Relaxed structures from a DFT study of SiCH3 adsorbed on W(110)

They can include metastable forms and reference structures, such as a clean host or a free molecule. Learned potentials proposed many of the starting structures, and made any amorphous part.

A slab (CH3SiW64), relaxed in rev-vdW-DF2 with the first 32 atoms held:
69
Lattice="10.9878 0 0 -3.6626 10.3594 0 0 0 25" pbc="T T F"
W 0 0 6
W 2.747 0 6
W 5.494 0 6
W 8.241 0 6
W -0.916 2.59 6
W 1.831 2.59 6
W 4.578 2.59 6
W 7.325 2.59 6
W -1.831 5.18 6
W 0.916 5.18 6
W 3.663 5.18 6
W 6.41 5.18 6
W -2.747 7.769 6
W 0 7.769 6
W 2.747 7.769 6
W 5.494 7.769 6
W 0.916 1.295 8.243
W 3.663 1.295 8.243
W 6.41 1.295 8.243
W 9.156 1.295 8.243
W 0 3.885 8.243
W 2.747 3.885 8.243
W 5.494 3.885 8.243
W 8.241 3.885 8.243
W -0.916 6.475 8.243
W 1.831 6.475 8.243
W 4.578 6.475 8.243
W 7.325 6.475 8.243
W -1.831 9.064 8.243
W 0.916 9.064 8.243
W 3.663 9.064 8.243
W 6.41 9.064 8.243
W 0 0 10.492
W 2.745 0.006 10.497
W 5.494 0 10.488
W -0.909 2.59 10.497
W 1.846 2.611 10.454
W 4.588 2.589 10.489
W 7.34 2.579 10.496
W -1.831 5.18 10.488
W 0.912 5.189 10.489
W 3.663 5.18 10.487
W 6.413 5.17 10.489
W 5.479 7.749 10.455
W -0.015 7.78 10.496
W 2.737 7.77 10.489
W 8.235 7.77 10.497
W 4.581 10.354 10.497
W 2.745 3.882 12.637
W 4.58 6.477 12.637
W 3.681 1.292 12.658
W 6.432 1.289 12.659
W 9.184 1.274 12.735
W 0.969 1.37 12.66
W -0.009 3.901 12.658
W 5.498 3.882 12.656
W 8.254 3.865 12.659
W -0.929 6.494 12.659
W 1.827 6.478 12.656
W 7.334 6.458 12.658
W 6.357 8.99 12.661
W -1.86 9.084 12.735
W 0.893 9.071 12.659
W 3.644 9.067 12.658
Si 0.002 0.001 14.477
C 10.985 0.003 16.361
H 1.006 0.223 16.739
H 10.293 0.775 16.729
H 6.999 9.383 16.741
